Relaxed surfaces of SnCu20Be22Ni4Pb (P4mm)

Miller indices refer to the conventional cell with roughly a = 3.7 Å, c = 36.2 Å. A slab's termination, or an adsorbate's site, needn't be the most stable one. Unless it was free, the lattice is the bulk crystal's, which may come from another functional.

A (001) slab (22 Be, 20 Cu, 4 Ni, 1 Pb and 1 Sn atoms, net moment 0.4 μB), relaxed in r2SCAN with the first 38 atoms held:
48
Lattice="3.7282 0 0 0 3.7282 0 0 0 48.1732" pbc="T T F"
Ni 1.864 0 11.804
Ni 0 1.864 11.804
Be 0 0 13.053
Be 1.864 1.864 13.056
Cu 1.864 0 14.44
Cu 0 1.864 14.44
Be 0 0 15.822
Be 1.864 1.864 15.822
Cu 1.864 0 17.179
Cu 0 1.864 17.179
Be 0 0 18.529
Be 1.864 1.864 18.528
Cu 1.864 0 19.899
Cu 0 1.864 19.899
Be 0 0 21.263
Be 1.864 1.864 21.263
Cu 1.864 0 22.616
Cu 0 1.864 22.616
Be 0 0 23.984
Be 1.864 1.864 23.983
Cu 1.864 0 25.352
Cu 0 1.864 25.352
Be 0 0 26.705
Be 1.864 1.864 26.705
Cu 1.864 0 28.067
Cu 0 1.864 28.067
Be 0 0 29.439
Be 1.864 1.864 29.439
Cu 1.864 0 30.79
Cu 0 1.864 30.79
Be 0 0 32.145
Be 1.864 1.864 32.145
Cu 1.864 0 33.528
Cu 0 1.864 33.528
Be 0 0 34.915
Be 1.864 1.864 34.917
Ni 1.864 0 36.162
Ni 0 1.864 36.162
Sn 0 0 7.195
Cu 1.864 0 9.173
Cu 0 1.864 9.173
Be 0 0 10.546
Be 1.864 1.864 10.581
Be 0 0 37.377
Be 1.864 1.864 37.419
Cu 1.864 0 38.782
Cu 0 1.864 38.782
Pb 1.864 1.864 40.898

A (101) slab (66 Be, 60 Cu, 12 Ni, 3 Pb and 3 Sn atoms), relaxed in r2SCAN with the first 60 atoms held:
144
Lattice="3.7282 0 0 0 36.1331 0 0 0 26.7443" pbc="T T F"
Ni 0 5.182 11.188
Be 0 22.915 11.154
Be 1.864 6.427 11.317
Cu 1.864 24.258 11.293
Be 0 25.607 11.433
Cu 0 7.803 11.46
Be 1.864 9.178 11.603
Cu 1.864 26.982 11.575
Cu 0 10.528 11.743
Be 0 28.362 11.719
Ni 1.864 29.602 11.847
Be 1.864 11.87 11.882
Cu 0 13.234 12.023
Be 0 30.837 11.975
Cu 1.864 32.209 12.118
Be 1.864 14.59 12.164
Cu 0 15.936 12.304
Be 1.864 17.296 12.445
Sn 0 0.42 12.568
Cu 0 18.657 12.586
Be 1.864 20.003 12.726
Cu 1.864 2.388 12.772
Be 0 3.774 12.916
Cu 0 21.358 12.866
Ni 1.864 4.989 13.042
Be 1.864 22.723 13.008
Cu 0 24.066 13.147
Be 0 6.232 13.171
Cu 1.864 7.611 13.314
Be 1.864 25.414 13.287
Cu 0 26.789 13.43
Be 0 8.986 13.457
Cu 1.864 10.335 13.597
Be 1.864 28.171 13.573
Be 0 11.678 13.736
Ni 0 29.41 13.701
Be 1.864 30.637 13.829
Cu 1.864 13.042 13.878
Be 0 14.398 14.018
Cu 0 32.016 13.972
Cu 1.864 15.743 14.158
Pb 1.864 34.185 14.197
Be 0 17.104 14.299
Cu 1.864 18.465 14.44
Cu 0 2.195 14.627
Be 0 19.811 14.58
Cu 1.864 21.165 14.72
Be 1.864 3.577 14.77
Ni 0 4.797 14.896
Be 0 22.53 14.862
Be 1.864 6.042 15.026
Cu 1.864 23.874 15.001
Be 0 25.222 15.141
Cu 0 7.419 15.168
Be 1.864 8.793 15.311
Cu 1.864 26.597 15.284
Be 0 27.977 15.427
Cu 0 10.143 15.451
Be 1.864 11.486 15.59
Ni 1.864 29.217 15.556
Cu 0 3.154 7.354
Be 1.864 4.501 7.398
Ni 0 5.644 7.601
Be 1.864 6.837 7.595
Cu 0 8.21 7.781
Be 1.864 9.575 7.918
Cu 0 10.904 8.043
Be 1.864 12.261 8.206
Cu 0 13.618 8.327
Be 1.864 14.967 8.481
Cu 0 16.328 8.608
Be 1.864 17.679 8.766
Sn 0 0.837 8.855
Cu 0 19.033 8.888
Be 1.864 20.393 9.046
Cu 1.864 2.794 9.053
Be 0 4.219 9.246
Cu 0 21.753 9.178
Be 1.864 23.105 9.314
Ni 1.864 5.421 9.4
Be 0 6.648 9.485
Cu 0 24.454 9.468
Cu 1.864 8.012 9.615
Be 1.864 25.791 9.603
Be 0 9.383 9.733
Cu 0 27.172 9.751
Be 1.864 28.564 9.847
Cu 1.864 10.719 9.904
Be 0 12.066 9.995
Ni 0 29.755 10.081
Be 1.864 30.953 10.124
Cu 1.864 13.427 10.187
Be 0 14.784 10.278
Cu 0 32.308 10.351
Cu 1.864 16.128 10.465
Pb 1.864 34.562 10.509
Be 0 17.493 10.563
Cu 1.864 18.847 10.745
Be 0 20.198 10.835
Cu 0 2.582 10.907
Be 1.864 3.953 11.049
Cu 1.864 21.551 11.026
Cu 0 12.848 15.717
Be 0 30.456 15.69
Cu 1.864 31.824 15.838
Be 1.864 14.202 15.908
Cu 0 15.553 16
Sn 0 0.077 16.248
Be 1.864 16.906 16.184
Cu 0 18.274 16.279
Cu 1.864 2.084 16.411
Be 1.864 19.617 16.468
Be 0 3.451 16.637
Cu 0 20.974 16.557
Ni 1.864 4.643 16.662
Be 1.864 22.335 16.747
Cu 0 23.682 16.84
Be 0 5.836 16.894
Cu 1.864 7.229 16.995
Be 1.864 25.015 17.013
Be 0 8.612 17.139
Cu 0 26.386 17.128
Cu 1.864 9.947 17.276
Be 1.864 27.753 17.26
Ni 0 28.978 17.337
Be 0 11.295 17.429
Be 1.864 30.189 17.497
Cu 1.864 12.649 17.567
Be 0 14.005 17.699
Cu 0 31.611 17.681
Cu 1.864 15.364 17.858
Pb 1.864 33.754 17.896
Be 0 16.723 17.976
Cu 1.864 18.072 18.137
Be 0 19.434 18.263
Cu 1.864 20.783 18.417
Be 0 22.139 18.538
Cu 1.864 23.496 18.702
Be 0 24.823 18.826
Cu 1.864 26.19 18.966
Be 0 27.568 19.144
Ni 1.864 28.753 19.138
Be 0 29.912 19.33
Cu 1.864 31.245 19.379

A (102) slab (66 Be, 60 Cu, 12 Ni, 3 Pb and 3 Sn atoms), relaxed in r2SCAN with the first 86 atoms held:
144
Lattice="3.7282 0 0 0 36.7056 0 0 0 29.5579" pbc="T T F"
Be 0 14.173 11.488
Be 1.864 5.758 11.646
Cu 0 23.88 11.598
Cu 1.864 15.498 11.763
Cu 0 7.114 11.927
Be 1.864 25.207 11.873
Be 0 16.838 12.041
Be 1.864 8.467 12.208
Cu 0 26.561 12.154
Cu 1.864 18.177 12.319
Sn 0 36.362 12.284
Be 1.864 27.921 12.436
Cu 0 9.796 12.484
Be 0 19.502 12.594
Cu 1.864 1.593 12.686
Ni 0 29.14 12.689
Be 1.864 11.117 12.758
Cu 1.864 20.835 12.87
Be 1.864 30.349 12.94
Be 0 2.958 12.969
Cu 0 12.46 13.036
Be 0 22.179 13.149
Ni 1.864 4.154 13.217
Cu 0 31.706 13.222
Be 1.864 13.794 13.313
Cu 1.864 23.501 13.423
Be 0 5.377 13.471
Cu 0 15.119 13.588
Be 0 24.829 13.699
Pb 1.864 33.841 13.665
Cu 1.864 6.735 13.752
Be 1.864 16.458 13.866
Be 0 8.088 14.033
Cu 1.864 26.182 13.98
Cu 0 17.798 14.144
Cu 1.864 9.417 14.309
Be 0 27.541 14.261
Be 1.864 19.123 14.419
Cu 0 1.214 14.511
Ni 1.864 28.762 14.515
Be 0 10.739 14.583
Cu 0 20.456 14.695
Be 1.864 2.575 14.793
Be 0 29.977 14.767
Cu 1.864 12.081 14.862
Ni 0 3.775 15.042
Be 1.864 21.8 14.974
Cu 1.864 31.328 15.047
Be 0 13.416 15.138
Cu 0 23.123 15.249
Be 1.864 5.001 15.297
Cu 1.864 14.741 15.413
Be 1.864 24.449 15.524
Cu 0 6.356 15.578
Be 0 16.08 15.691
Cu 0 25.803 15.805
Be 1.864 7.709 15.858
Sn 0 35.604 15.934
Cu 1.864 17.419 15.969
Cu 0 9.038 16.134
Be 1.864 27.164 16.087
Be 0 18.744 16.244
Cu 1.864 0.836 16.336
Ni 0 28.383 16.34
Be 1.864 10.36 16.408
Cu 1.864 20.078 16.521
Be 0 2.201 16.619
Be 1.864 29.591 16.591
Cu 0 11.702 16.687
Be 0 21.421 16.799
Ni 1.864 3.397 16.867
Cu 0 30.949 16.872
Be 1.864 13.037 16.964
Be 0 4.62 17.121
Cu 1.864 22.744 17.074
Cu 0 14.362 17.239
Be 0 24.071 17.349
Pb 1.864 33.084 17.315
Cu 1.864 5.977 17.403
Be 1.864 15.7 17.516
Cu 1.864 25.425 17.63
Be 0 7.331 17.684
Cu 0 17.041 17.794
Be 0 26.783 17.912
Cu 1.864 8.66 17.959
Be 1.864 18.366 18.069
Cu 0 2.916 7.405
Be 1.864 4.262 7.559
Ni 0 5.374 7.887
Be 1.864 6.554 7.98
Cu 0 7.903 8.311
Be 1.864 9.249 8.583
Sn 0 0.472 8.692
Cu 0 10.549 8.845
Cu 1.864 2.4 9.03
Be 1.864 11.888 9.14
Be 0 3.778 9.393
Cu 0 13.221 9.409
Ni 1.864 4.974 9.647
Be 1.864 14.541 9.68
Be 0 6.168 9.864
Cu 0 15.882 9.967
Cu 1.864 7.517 10.111
Be 1.864 17.21 10.231
Be 0 8.863 10.372
Cu 0 18.541 10.517
Cu 1.864 10.17 10.675
Be 1.864 19.881 10.777
Cu 0 1.995 10.869
Be 0 11.503 10.903
Be 1.864 3.345 11.132
Cu 0 21.202 11.07
Cu 1.864 12.839 11.232
Be 1.864 22.55 11.34
Ni 0 4.553 11.436
Ni 1.864 27.987 18.119
Be 0 9.988 18.217
Cu 0 19.699 18.326
Be 0 29.201 18.419
Cu 1.864 11.336 18.487
Be 1.864 21.037 18.652
Cu 1.864 30.544 18.691
Be 0 12.658 18.777
Cu 0 22.367 18.882
Cu 1.864 13.997 19.041
Be 1.864 23.675 19.184
Be 0 15.33 19.326
Cu 0 25.027 19.445
Cu 1.864 16.658 19.59
Be 1.864 26.376 19.691
Be 0 17.997 19.879
Ni 0 27.572 19.908
Cu 1.864 19.319 20.148
Be 1.864 28.762 20.165
Be 0 20.652 20.418
Cu 0 30.132 20.524
Cu 1.864 21.991 20.711
Pb 1.864 32.179 20.927
Be 0 23.291 20.972
Cu 1.864 24.637 21.244
Be 0 25.985 21.576
Ni 1.864 27.159 21.668
Be 0 28.274 21.997
Cu 1.864 29.609 22.155

A (100) slab (66 Be, 60 Cu, 12 Ni, 3 Pb and 3 Sn atoms), relaxed in r2SCAN with the first 48 atoms held:
144
Lattice="3.7282 0 0 0 35.9403 0 0 0 23.7405" pbc="T T F"
Sn 0 1.196 10.938
Cu 1.864 3.174 10.938
Be 0 4.568 10.938
Ni 1.864 5.79 10.938
Be 0 7.039 10.938
Cu 1.864 8.425 10.938
Be 0 9.807 10.938
Cu 1.864 11.164 10.938
Be 0 12.514 10.938
Cu 1.864 13.885 10.938
Be 0 15.248 10.938
Cu 1.864 16.601 10.938
Be 0 17.97 10.938
Cu 1.864 19.337 10.938
Be 0 20.69 10.938
Cu 1.864 22.052 10.938
Be 0 23.425 10.938
Cu 1.864 24.775 10.938
Be 0 26.131 10.938
Cu 1.864 27.513 10.938
Be 0 28.901 10.938
Ni 1.864 30.148 10.938
Be 0 31.389 10.938
Cu 1.864 32.768 10.938
Cu 0 3.174 12.802
Be 1.864 4.563 12.802
Ni 0 5.79 12.802
Be 1.864 7.041 12.802
Cu 0 8.425 12.802
Be 1.864 9.807 12.802
Cu 0 11.164 12.802
Be 1.864 12.514 12.802
Cu 0 13.885 12.802
Be 1.864 15.248 12.802
Cu 0 16.601 12.802
Be 1.864 17.969 12.802
Cu 0 19.337 12.802
Be 1.864 20.691 12.802
Cu 0 22.052 12.802
Be 1.864 23.425 12.802
Cu 0 24.775 12.802
Be 1.864 26.13 12.802
Cu 0 27.513 12.802
Be 1.864 28.902 12.802
Ni 0 30.148 12.802
Be 1.864 31.382 12.802
Cu 0 32.768 12.802
Pb 1.864 34.949 12.802
Be 0 4.678 7.229
Be 0 7.031 7.197
Cu 1.864 8.433 7.234
Be 0 9.831 7.246
Cu 1.864 11.158 7.223
Be 0 12.515 7.239
Cu 1.864 13.886 7.219
Be 0 15.244 7.238
Cu 1.864 16.609 7.219
Be 0 17.97 7.243
Cu 1.864 19.328 7.222
Be 0 20.695 7.237
Cu 1.864 22.054 7.22
Be 0 23.413 7.236
Cu 1.864 24.775 7.222
Be 0 26.11 7.236
Cu 1.864 27.482 7.242
Be 0 28.872 7.192
Be 0 31.212 7.242
Sn 0 1.3 7.335
Cu 1.864 3.294 7.334
Ni 1.864 5.847 7.33
Ni 1.864 30.046 7.327
Cu 1.864 32.54 7.331
Pb 1.864 34.93 8.95
Be 1.864 12.514 9.041
Be 1.864 15.247 9.039
Be 1.864 17.968 9.046
Be 1.864 20.693 9.04
Be 1.864 23.421 9.046
Cu 0 3.237 9.105
Be 1.864 4.625 9.099
Ni 0 5.833 9.135
Be 1.864 7.068 9.088
Cu 0 8.435 9.076
Be 1.864 9.816 9.051
Cu 0 11.168 9.097
Cu 0 13.886 9.09
Cu 0 16.601 9.09
Cu 0 19.336 9.09
Cu 0 22.052 9.091
Cu 0 24.769 9.09
Be 1.864 26.115 9.06
Cu 0 27.492 9.081
Be 1.864 28.865 9.098
Ni 0 30.092 9.139
Be 1.864 31.302 9.106
Cu 0 32.737 9.059
Be 0 4.645 14.639
Ni 1.864 5.839 14.607
Be 0 7.074 14.642
Cu 1.864 11.172 14.648
Cu 1.864 13.888 14.649
Cu 1.864 24.771 14.646
Be 0 28.876 14.649
Ni 1.864 30.109 14.603
Be 0 31.324 14.627
Cu 1.864 32.731 14.64
Cu 1.864 3.201 14.693
Cu 1.864 8.443 14.659
Be 0 9.822 14.679
Be 0 12.519 14.697
Be 0 15.247 14.7
Cu 1.864 16.604 14.651
Be 0 17.97 14.693
Cu 1.864 19.338 14.65
Be 0 20.691 14.701
Cu 1.864 22.052 14.652
Be 0 23.425 14.698
Be 0 26.124 14.689
Cu 1.864 27.505 14.662
Sn 0 1.218 14.796
Cu 0 3.406 16.426
Ni 0 5.897 16.42
Ni 0 30.098 16.403
Cu 0 32.645 16.375
Pb 1.864 34.839 16.436
Be 1.864 4.74 16.516
Cu 0 8.458 16.498
Be 1.864 9.829 16.502
Cu 0 11.163 16.517
Be 1.864 12.525 16.503
Cu 0 13.885 16.522
Be 1.864 15.244 16.503
Cu 0 16.61 16.519
Be 1.864 17.971 16.499
Cu 0 19.327 16.52
Be 1.864 20.693 16.504
Cu 0 22.053 16.521
Be 1.864 23.423 16.502
Cu 0 24.782 16.517
Be 1.864 26.112 16.495
Cu 0 27.513 16.503
Be 1.864 28.914 16.542
Be 1.864 31.275 16.494
Be 1.864 7.073 16.555

A (101) slab (66 Be, 60 Cu, 12 Ni, 3 Pb and 3 Sn atoms), relaxed in r2SCAN with the first 53 atoms held:
144
Lattice="3.7282 0 0 0 36.1331 0 0 0 25.4053" pbc="T T F"
Cu 0 13.234 10.638
Cu 1.864 32.209 10.732
Be 1.864 14.59 10.779
Cu 0 15.936 10.918
Be 1.864 17.296 11.059
Sn 0 0.42 11.183
Cu 0 18.657 11.201
Be 1.864 20.003 11.34
Cu 1.864 2.388 11.387
Be 0 3.774 11.531
Cu 0 21.358 11.481
Be 1.864 22.723 11.622
Ni 1.864 4.989 11.657
Be 0 6.232 11.786
Cu 0 24.066 11.762
Cu 1.864 7.611 11.929
Be 1.864 25.414 11.901
Cu 0 26.789 12.044
Be 0 8.986 12.071
Cu 1.864 10.335 12.211
Be 1.864 28.171 12.187
Ni 0 29.41 12.316
Be 0 11.678 12.351
Be 1.864 30.637 12.443
Cu 1.864 13.042 12.492
Be 0 14.398 12.633
Cu 0 32.016 12.586
Cu 1.864 15.743 12.772
Pb 1.864 34.185 12.811
Be 0 17.104 12.914
Cu 1.864 18.465 13.055
Cu 0 2.195 13.241
Be 0 19.811 13.194
Cu 1.864 21.165 13.335
Be 1.864 3.577 13.385
Ni 0 4.797 13.511
Be 0 22.53 13.476
Be 1.864 6.042 13.64
Cu 1.864 23.874 13.616
Cu 0 7.419 13.783
Be 0 25.222 13.756
Be 1.864 8.793 13.926
Cu 1.864 26.597 13.898
Be 0 27.977 14.041
Cu 0 10.143 14.066
Be 1.864 11.486 14.205
Ni 1.864 29.217 14.17
Cu 0 12.849 14.346
Be 0 30.452 14.298
Cu 1.864 31.824 14.441
Be 1.864 14.205 14.487
Cu 0 15.551 14.627
Be 1.864 16.911 14.768
Cu 0 16.506 7.333
Be 1.864 17.814 7.414
Cu 0 19.094 7.519
Sn 0 0.857 7.634
Be 1.864 20.404 7.654
Cu 1.864 2.868 7.82
Cu 0 21.754 7.791
Be 0 4.263 7.856
Be 1.864 23.116 7.939
Ni 1.864 5.414 8.066
Be 0 6.612 8.059
Cu 0 24.461 8.067
Cu 1.864 7.998 8.25
Be 1.864 25.788 8.228
Be 0 9.378 8.389
Cu 0 27.18 8.364
Cu 1.864 10.695 8.511
Be 1.864 28.574 8.472
Be 0 12.031 8.667
Ni 0 29.745 8.725
Cu 1.864 13.388 8.772
Be 1.864 30.91 8.752
Be 0 14.737 8.927
Cu 1.864 16.052 8.966
Cu 0 32.275 8.995
Pb 1.864 34.566 9.141
Be 0 17.507 9.239
Cu 1.864 18.867 9.389
Be 0 20.209 9.468
Cu 0 2.636 9.569
Cu 1.864 21.556 9.641
Be 1.864 4.021 9.703
Be 0 22.926 9.74
Ni 0 5.215 9.865
Be 1.864 6.446 9.944
Cu 1.864 24.261 9.929
Be 0 25.608 10.022
Cu 0 7.806 10.079
Be 1.864 9.185 10.207
Cu 1.864 26.979 10.194
Be 0 28.346 10.347
Cu 0 10.522 10.379
Be 1.864 11.868 10.464
Ni 1.864 29.57 10.523
Be 0 30.787 10.62
Cu 0 18.268 14.9
Sn 0 0.067 15.02
Cu 1.864 2.029 15.129
Be 1.864 19.621 15.083
Be 0 3.465 15.209
Cu 0 20.971 15.171
Ni 1.864 4.661 15.312
Be 1.864 22.331 15.355
Be 0 5.884 15.461
Cu 0 23.68 15.453
Cu 1.864 7.237 15.635
Be 1.864 25.012 15.624
Cu 0 26.385 15.738
Be 0 8.604 15.779
Cu 1.864 9.948 15.908
Be 1.864 27.75 15.876
Ni 0 28.974 15.95
Be 0 11.269 16.043
Cu 1.864 12.673 16.134
Be 1.864 30.178 16.117
Cu 0 31.59 16.295
Cu 1.864 15.415 16.485
Pb 1.864 33.708 16.538
Be 0 14.131 16.6
Be 0 16.724 16.63
Cu 1.864 18.078 16.745
Cu 0 2.062 16.871
Be 0 19.432 16.878
Cu 1.864 20.788 17.037
Be 1.864 3.382 17.102
Ni 0 4.539 17.112
Be 0 22.134 17.156
Cu 1.864 23.489 17.312
Be 1.864 5.683 17.391
Be 0 24.821 17.435
Cu 0 7.067 17.46
Be 1.864 8.423 17.616
Cu 1.864 26.179 17.577
Cu 0 9.73 17.747
Be 0 27.555 17.756
Ni 1.864 28.737 17.759
Be 1.864 11.082 17.909
Be 0 29.898 17.947
Cu 0 12.339 17.996
Be 1.864 13.667 18.025
Cu 1.864 31.227 18.004

A (103) slab (66 Be, 60 Cu, 12 Ni, 3 Pb and 3 Sn atoms), relaxed in r2SCAN with the first 54 atoms held:
144
Lattice="3.7282 0 0 0 37.6404 0 0 0 24.9936" pbc="T T F"
Cu 1.864 6.937 10.55
Be 0 19.756 10.635
Cu 1.864 32.396 10.664
Cu 0 1.369 10.77
Be 1.864 14.006 10.798
Cu 0 26.824 10.882
Be 0 8.256 10.961
Cu 1.864 21.056 11.04
Be 1.864 2.695 11.183
Cu 0 15.298 11.2
Be 1.864 28.151 11.295
Cu 1.864 9.552 11.364
Be 0 22.367 11.447
Ni 0 3.866 11.547
Be 1.864 16.603 11.606
Ni 0 29.34 11.665
Be 0 10.841 11.765
Cu 1.864 23.656 11.849
Be 1.864 5.061 11.919
Cu 0 17.91 12.013
Be 1.864 30.518 12.032
Sn 0 36.566 11.962
Cu 1.864 12.15 12.173
Cu 0 6.383 12.33
Be 0 24.95 12.252
Be 1.864 19.202 12.415
Cu 0 31.842 12.444
Cu 1.864 0.815 12.55
Be 0 13.452 12.578
Be 1.864 7.703 12.741
Cu 1.864 26.27 12.662
Cu 0 20.502 12.82
Be 0 2.146 12.964
Cu 1.864 14.744 12.98
Cu 0 8.998 13.144
Be 0 27.595 13.075
Pb 1.864 33.924 13.092
Be 1.864 21.813 13.227
Ni 1.864 3.312 13.327
Be 0 16.05 13.386
Ni 1.864 28.786 13.445
Be 1.864 10.287 13.545
Cu 0 23.102 13.629
Be 0 4.505 13.698
Cu 1.864 17.356 13.793
Be 0 29.971 13.814
Cu 0 11.596 13.953
Be 1.864 24.396 14.031
Cu 1.864 5.829 14.11
Be 0 18.648 14.195
Cu 1.864 31.288 14.224
Cu 0 0.261 14.33
Be 1.864 12.898 14.358
Cu 0 25.717 14.442
Cu 0 2.6 7.393
Be 1.864 15.237 7.426
Cu 0 28.052 7.48
Be 0 9.42 7.613
Cu 1.864 22.296 7.627
Be 1.864 3.911 7.696
Cu 0 16.526 7.712
Be 1.864 29.377 7.794
Cu 1.864 10.742 7.9
Be 0 23.548 7.979
Ni 0 4.991 8.114
Be 1.864 17.716 8.05
Be 0 11.986 8.166
Ni 0 30.443 8.238
Be 1.864 6.195 8.323
Cu 1.864 24.797 8.283
Sn 0 0.058 8.419
Cu 0 19.007 8.453
Be 1.864 31.571 8.477
Cu 1.864 13.229 8.597
Be 0 14.512 8.735
Be 0 26.016 8.698
Cu 0 7.441 8.777
Be 1.864 20.274 8.843
Be 1.864 8.741 8.936
Cu 1.864 1.93 9.001
Cu 1.864 27.337 9.01
Cu 0 32.843 8.995
Cu 0 21.547 9.157
Be 0 3.289 9.459
Cu 1.864 15.826 9.479
Cu 0 10.099 9.635
Be 0 28.702 9.556
Pb 1.864 35.017 9.573
Be 1.864 22.941 9.691
Ni 1.864 4.447 9.834
Be 0 17.187 9.848
Be 1.864 11.427 10.031
Ni 1.864 29.868 9.953
Cu 0 24.223 10.109
Be 0 5.617 10.172
Cu 1.864 18.471 10.232
Be 0 31.042 10.292
Cu 0 12.746 10.354
Be 1.864 25.514 10.46
Be 0 7.14 14.53
Cu 1.864 19.906 14.639
Be 1.864 1.61 14.715
Cu 0 14.184 14.761
Be 1.864 27.036 14.82
Cu 1.864 8.435 14.885
Ni 0 2.778 15.042
Be 0 21.226 14.96
Be 1.864 15.467 15.146
Ni 0 28.205 15.152
Be 0 9.712 15.302
Be 1.864 3.951 15.438
Cu 1.864 22.555 15.358
Cu 0 16.826 15.512
Be 1.864 29.372 15.534
Sn 0 35.505 15.491
Cu 1.864 11.106 15.835
Cu 0 5.315 15.983
Be 0 23.909 16.05
Cu 0 30.728 15.988
Cu 1.864 37.43 16.023
Be 0 12.38 16.147
Cu 1.864 25.209 16.217
Be 1.864 6.638 16.293
Be 1.864 18.138 16.258
Cu 0 19.424 16.394
Be 0 1.075 16.528
Cu 1.864 13.644 16.541
Pb 1.864 32.769 16.632
Cu 0 7.856 16.707
Be 0 26.464 16.664
Ni 1.864 2.206 16.759
Be 1.864 20.664 16.828
Be 0 14.937 16.944
Ni 1.864 27.659 16.871
Be 1.864 9.105 17.015
Cu 0 21.911 17.092
Be 0 3.277 17.198
Cu 1.864 16.124 17.283
Be 0 28.755 17.285
Cu 0 10.359 17.365
Be 1.864 23.224 17.382
Cu 1.864 4.601 17.51
Be 0 17.417 17.565
Cu 1.864 30.051 17.59
